Relaxed structures: Pm-3m CsPbCl3(110) on I-42d CuGaS2(101)

2 cells of CsPbCl3(110) on 3 of CuGaS2(101), with [1-1-1] along [1-3-1]; the film is strained by +4.3% and +0.0% in the plane and −0.9% along its normal. The learned potential PET-MAD placed the film on the substrate, for up to three pairs of terminations. DFT then relaxed up to 6 Å on each side of the interface, with the rest of the substrate held and the rest of the film rigid, and the same atoms of each slab alone.

The interface (30 Cl, 10 Cs, 30 Cu, 30 Ga, 10 Pb and 60 S atoms), relaxed in r2SCAN+rVV10:
170
Lattice="7.9583 5.8653 0 -7.9583 5.8653 0 0 0 56" pbc="T T F"
S -1.647 1.563 7.009
S -4.299 7.428 7.009
S 1.006 7.428 7.009
Cu -0.073 0.267 7.563
Cu -2.726 6.132 7.563
Cu 2.58 6.132 7.563
Cu -0.305 2.854 8.215
Cu -2.958 8.719 8.215
Cu 2.348 8.719 8.215
S -6.537 4.95 8.515
S -1.231 4.95 8.515
S 4.074 4.95 8.515
Ga -5.22 6.821 8.966
Ga 0.085 6.821 8.966
Ga 5.391 6.821 8.966
S 1.361 2.685 9.672
S -1.292 8.55 9.672
S 4.013 8.55 9.672
Ga -2.66 4.486 10.261
Ga 2.645 4.486 10.261
Ga -0.008 10.351 10.261
S -3.987 6.245 10.846
S 1.318 6.245 10.846
S 6.624 6.245 10.846
Cu 0.001 2.138 11.423
Cu -2.652 8.004 11.423
Cu 2.654 8.004 11.423
S -1.324 3.899 12.022
S 3.982 3.899 12.022
S 1.329 9.764 12.022
Cu -5.306 5.665 12.614
Cu 0 5.665 12.614
Cu 5.306 5.665 12.614
S 1.326 1.565 13.203
S -1.326 7.43 13.203
S 3.979 7.43 13.203
Ga -2.653 3.332 13.797
Ga 2.653 3.332 13.797
Ga 0 9.197 13.797
S -3.982 5.098 14.388
S 1.324 5.098 14.388
S 6.629 5.098 14.388
Ga 0 0.999 14.98
Ga -2.653 6.865 14.98
Ga 2.653 6.865 14.98
S -1.326 2.767 15.573
S -3.979 8.632 15.573
S 1.326 8.632 15.573
Cu -5.306 4.532 16.163
Cu 0 4.532 16.163
Cu 5.306 4.532 16.163
S -6.629 6.298 16.754
S -1.324 6.298 16.754
S 3.982 6.298 16.754
Cu -2.653 2.199 17.346
Cu 2.653 2.199 17.346
Cu 0 8.065 17.346
S -3.979 3.964 17.935
S 1.326 3.964 17.935
S -1.326 9.83 17.935
Ga -2.653 5.732 18.529
Ga 2.653 5.732 18.529
Ga 0 11.597 18.529
S -1.329 1.633 19.12
S -3.982 7.498 19.12
S 1.324 7.498 19.12
Ga 0 3.399 19.712
Ga -2.653 9.264 19.712
Ga 2.653 9.264 19.712
S -6.632 5.166 20.305
S -1.326 5.166 20.305
S 3.979 5.166 20.305
Cu -5.306 6.931 20.894
Cu 0 6.932 20.894
Cu 5.306 6.931 20.894
S 1.329 2.832 21.486
S -1.324 8.698 21.486
S 3.982 8.698 21.486
Cu -2.653 4.599 22.077
Cu 2.653 4.599 22.077
Cu 0 10.464 22.077
S -3.979 6.364 22.667
S 1.326 6.364 22.667
S 6.632 6.364 22.667
Ga 0 2.266 23.26
Ga -2.653 8.131 23.26
Ga 2.653 8.131 23.26
S -1.329 4.032 23.852
S 3.977 4.032 23.852
S 1.324 9.898 23.852
Ga -5.29 5.782 24.433
Ga 0.008 5.795 24.441
Ga 5.315 5.801 24.465
S 1.331 1.67 25.033
S -1.321 7.554 25.039
S 3.97 7.562 25.048
Cu -2.659 3.46 25.606
Cu 2.642 3.451 25.649
Cu -0.028 9.352 25.618
S -3.982 5.219 26.208
S 1.342 5.248 26.212
S 6.626 5.248 26.268
Cu 0.115 1.104 26.918
Cu -2.546 6.883 26.858
Cu 2.675 6.994 26.859
S -1.204 2.933 27.282
S -3.873 8.704 27.301
S 1.287 8.752 27.384
Ga -5.309 4.622 27.976
Ga 0.025 4.752 28.033
Ga 5.25 4.727 28.054
Ga 2.246 2.418 28.468
S -1.34 6.403 28.737
S 3.945 6.46 28.668
S -6.654 6.304 28.759
Ga -2.658 2.373 28.9
Ga -0.144 8.289 29.093
S -3.832 4.154 29.593
S 1.47 4.083 29.667
S -1.558 9.871 29.854
Cl -1.462 2.084 30.832
Cl 1.068 7.972 31
Pb 4.007 2.96 31.917
Pb 3.816 8.615 32.122
Cs -0.51 5.239 32.443
Cs 0.229 11.334 32.521
Cl 4.041 5.502 32.6
Cl -4.14 5.514 32.684
Cl 1.945 2.712 33.844
Cl -2.019 8.443 33.767
Cl -2.241 2.669 34.279
Cl 2.102 8.55 34.385
Pb -0.095 2.624 36.046
Cs -4.074 5.556 36.046
Cl -0.095 5.556 36.046
Cs 3.884 5.556 36.046
Pb -0.095 8.489 36.046
Cl -0.095 11.422 36.046
Cl -2.085 2.624 38.016
Cl 1.894 2.624 38.016
Cl -2.085 8.489 38.016
Cl 1.894 8.489 38.016
Cl -4.074 5.556 39.987
Cs -0.095 5.556 39.987
Cl 3.884 5.556 39.987
Pb -4.074 8.489 39.987
Pb 3.884 8.489 39.987
Cs -0.095 11.422 39.987
Cl -2.085 2.624 41.958
Cl 1.894 2.624 41.958
Cl -2.085 8.489 41.958
Cl 1.894 8.489 41.958
Pb -0.095 2.624 43.929
Cs -4.074 5.556 43.929
Cl -0.095 5.556 43.929
Cs 3.884 5.556 43.929
Pb -0.095 8.489 43.929
Cl -0.095 11.422 43.929
Cl -2.601 2.609 45.483
Cl -2.601 8.475 45.483
Cl 1.67 2.628 46.128
Cl 1.67 8.493 46.128
Cs -0.084 5.57 47.484
Cs -0.084 11.435 47.484
Cl -3.819 5.533 47.559
Cl 4.14 5.533 47.559
Pb -3.734 8.51 47.895
Pb 4.225 8.51 47.895
Cl -1.295 2.64 48.955
Cl -1.295 8.506 48.955

The strained slab of Pm-3m CsPbCl3(110) alone (30 Cl, 10 Cs and 10 Pb atoms), relaxed in r2SCAN+rVV10:
50
Lattice="7.9583 5.8653 0 -7.9583 5.8653 0 0 0 32" pbc="T T F"
Cl -1.291 8.53 7.029
Cl -1.285 2.661 7.056
Pb 4.232 8.543 8.102
Pb -3.73 8.557 8.092
Cl -3.846 5.49 8.421
Cl 4.165 5.49 8.459
Cs -0.091 5.588 8.512
Cs -0.041 11.442 8.499
Cl 1.679 2.629 9.861
Cl 1.667 8.477 9.854
Cl -2.608 2.607 10.518
Cl -2.589 8.425 10.499
Pb -0.093 2.618 12.061
Cs -4.072 5.551 12.061
Cl -0.093 5.551 12.061
Cs 3.887 5.551 12.061
Pb -0.093 8.483 12.061
Cl -0.093 11.416 12.061
Cl -2.082 2.618 14.032
Cl 1.897 2.618 14.032
Cl -2.082 8.483 14.032
Cl 1.897 8.483 14.032
Cl -4.072 5.551 16.003
Cs -0.093 5.551 16.003
Cl 3.887 5.551 16.003
Pb -4.072 8.483 16.003
Pb 3.887 8.483 16.003
Cs -0.093 11.416 16.003
Cl -2.082 2.618 17.973
Cl 1.897 2.618 17.973
Cl -2.082 8.483 17.973
Cl 1.897 8.483 17.973
Pb -0.093 2.618 19.944
Cs -4.072 5.551 19.944
Cl -0.093 5.551 19.944
Cs 3.887 5.551 19.944
Pb -0.093 8.483 19.944
Cl -0.093 11.416 19.944
Cl -2.598 2.604 21.498
Cl -2.598 8.469 21.498
Cl 1.673 2.623 22.143
Cl 1.673 8.488 22.143
Cs -0.081 5.564 23.5
Cs -0.081 11.43 23.5
Cl -3.816 5.528 23.574
Cl 4.142 5.528 23.574
Pb -3.731 8.505 23.91
Pb 4.227 8.505 23.91
Cl -1.292 2.635 24.971
Cl -1.292 8.5 24.971

The interface (30 Cl, 10 Cs, 30 Cu, 30 Ga, 10 Pb and 60 S atoms), relaxed in r2SCAN+rVV10:
170
Lattice="7.9583 5.8653 0 -7.9583 5.8653 0 0 0 56" pbc="T T F"
S -6.631 5.031 6.92
S -1.326 5.031 6.92
S 3.98 5.031 6.92
S 1.266 2.735 7.907
S -1.387 8.601 7.907
S 3.919 8.601 7.907
Ga -5.686 6.636 8.046
Ga -0.381 6.636 8.046
Ga 4.925 6.636 8.046
Ga -2.661 4.394 8.6
Ga 2.645 4.394 8.6
Ga -0.008 10.259 8.6
S -3.904 6.236 9.329
S 1.401 6.236 9.329
S 6.707 6.236 9.329
Cu 0.099 2.175 9.789
Cu -2.554 8.04 9.789
Cu 2.752 8.04 9.789
S -1.339 3.873 10.43
S 3.967 3.873 10.43
S 1.314 9.738 10.43
Cu -5.339 5.646 11.011
Cu -0.033 5.646 11.011
Cu 5.272 5.646 11.011
S 1.327 1.569 11.623
S -1.326 7.435 11.623
S 3.98 7.435 11.623
Ga -2.653 3.332 12.212
Ga 2.653 3.332 12.212
Ga 0 9.197 12.212
S -3.982 5.098 12.804
S 1.324 5.098 12.804
S 6.629 5.098 12.804
Ga 0 0.999 13.395
Ga -2.653 6.865 13.395
Ga 2.653 6.865 13.395
S -1.326 2.767 13.989
S -3.979 8.632 13.989
S 1.326 8.632 13.989
Cu -5.306 4.532 14.578
Cu 0 4.532 14.578
Cu 5.306 4.532 14.578
S -6.629 6.298 15.17
S -1.324 6.298 15.17
S 3.982 6.298 15.17
Cu -2.653 2.199 15.761
Cu 2.653 2.199 15.761
Cu 0 8.065 15.761
S -3.979 3.964 16.35
S 1.326 3.964 16.35
S -1.326 9.83 16.35
Ga -2.653 5.732 16.944
Ga 2.653 5.732 16.944
Ga 0 11.597 16.944
S -1.329 1.633 17.536
S -3.982 7.498 17.536
S 1.324 7.498 17.536
Ga 0 3.399 18.127
Ga -2.653 9.264 18.127
Ga 2.653 9.264 18.127
S -6.632 5.166 18.721
S -1.326 5.166 18.721
S 3.979 5.166 18.721
Cu -5.306 6.931 19.31
Cu 0 6.932 19.31
Cu 5.306 6.931 19.31
S 1.329 2.832 19.901
S -1.324 8.698 19.901
S 3.982 8.698 19.901
Cu -2.653 4.599 20.493
Cu 2.653 4.599 20.493
Cu 0 10.464 20.493
S -3.979 6.364 21.082
S 1.326 6.364 21.082
S 6.632 6.364 21.082
Ga 0 2.266 21.676
Ga -2.653 8.131 21.676
Ga 2.653 8.131 21.676
S -1.329 4.032 22.267
S 3.977 4.032 22.267
S 1.324 9.898 22.267
Ga -5.306 5.798 22.859
Ga 0 5.798 22.859
Ga 5.306 5.799 22.859
S 1.326 1.701 23.453
S -1.326 7.566 23.453
S 3.979 7.566 23.453
Cu -2.653 3.466 24.042
Cu 2.653 3.466 24.042
Cu 0 9.331 24.042
S -3.979 5.23 24.628
S 1.344 5.236 24.618
S 6.64 5.243 24.633
Cu 0.012 1.137 25.243
Cu -2.643 6.987 25.227
Cu 2.654 7.007 25.227
S -1.323 2.905 25.805
S 1.301 8.75 25.823
S -3.955 8.765 25.792
Ga -5.32 4.632 26.382
Ga 0.027 4.659 26.39
Ga 5.29 4.683 26.393
S -1.286 6.435 26.97
S 3.962 6.447 27.008
S -6.571 6.461 26.986
Ga -2.615 2.313 27.618
Ga 2.788 2.316 27.653
Ga 0.061 8.177 27.675
S 1.466 4.179 28.14
S -3.974 4.088 28.152
S -1.282 10.025 28.168
Cu -0.29 0.335 28.389
Cu -2.932 6.059 28.368
Cu 2.579 6.171 28.796
Cu -0.025 2.983 29.067
Cu -2.968 9.411 29.435
S -4.103 7.537 29.514
Cu 2.663 8.891 29.532
S -1.615 1.698 29.564
S 0.973 7.55 29.597
Cl 3.938 5.22 30.608
Cl -4.659 3.585 31.705
Pb -1.717 9.598 32.111
Pb -1.963 3.547 32.25
Cl -1.911 6.307 32.555
Cs -5.641 6.75 32.557
Cs 1.761 6.466 32.746
Cl 6.752 6.298 32.772
Cl 4.357 3.577 34.026
Cl 0.445 3.535 34.05
Cl 0.097 9.146 34.263
Cl -3.057 3.369 34.745
Pb 2.341 3.46 36.142
Cl -5.617 6.393 36.142
Cs -1.638 6.393 36.142
Cl 2.341 6.393 36.142
Cs 6.32 6.393 36.142
Pb 2.341 9.325 36.142
Cl -3.627 3.46 38.112
Cl 0.352 3.46 38.112
Cl 4.331 3.46 38.112
Cl 0.352 9.325 38.112
Pb -1.638 3.46 40.083
Cs -5.617 6.393 40.083
Cl -1.638 6.393 40.083
Cs 2.341 6.393 40.083
Cl 6.32 6.393 40.083
Pb -1.638 9.325 40.083
Cl -3.627 3.46 42.054
Cl 0.352 3.46 42.054
Cl 4.331 3.46 42.054
Cl 0.352 9.325 42.054
Pb 2.341 3.46 44.025
Cl -5.617 6.393 44.025
Cs -1.638 6.393 44.025
Cl 2.341 6.393 44.025
Cs 6.32 6.393 44.025
Pb 2.341 9.325 44.025
Cl -3.112 3.446 45.579
Cl -3.112 9.311 45.579
Cl 0.576 3.465 46.224
Cl 0.576 9.33 46.224
Cs -5.628 6.406 47.58
Cs 2.33 6.406 47.58
Cl -1.894 6.37 47.654
Cl 6.065 6.37 47.654
Pb -1.979 3.481 47.991
Pb -1.979 9.347 47.991
Cl -4.418 3.477 49.051
Cl 3.54 3.477 49.051
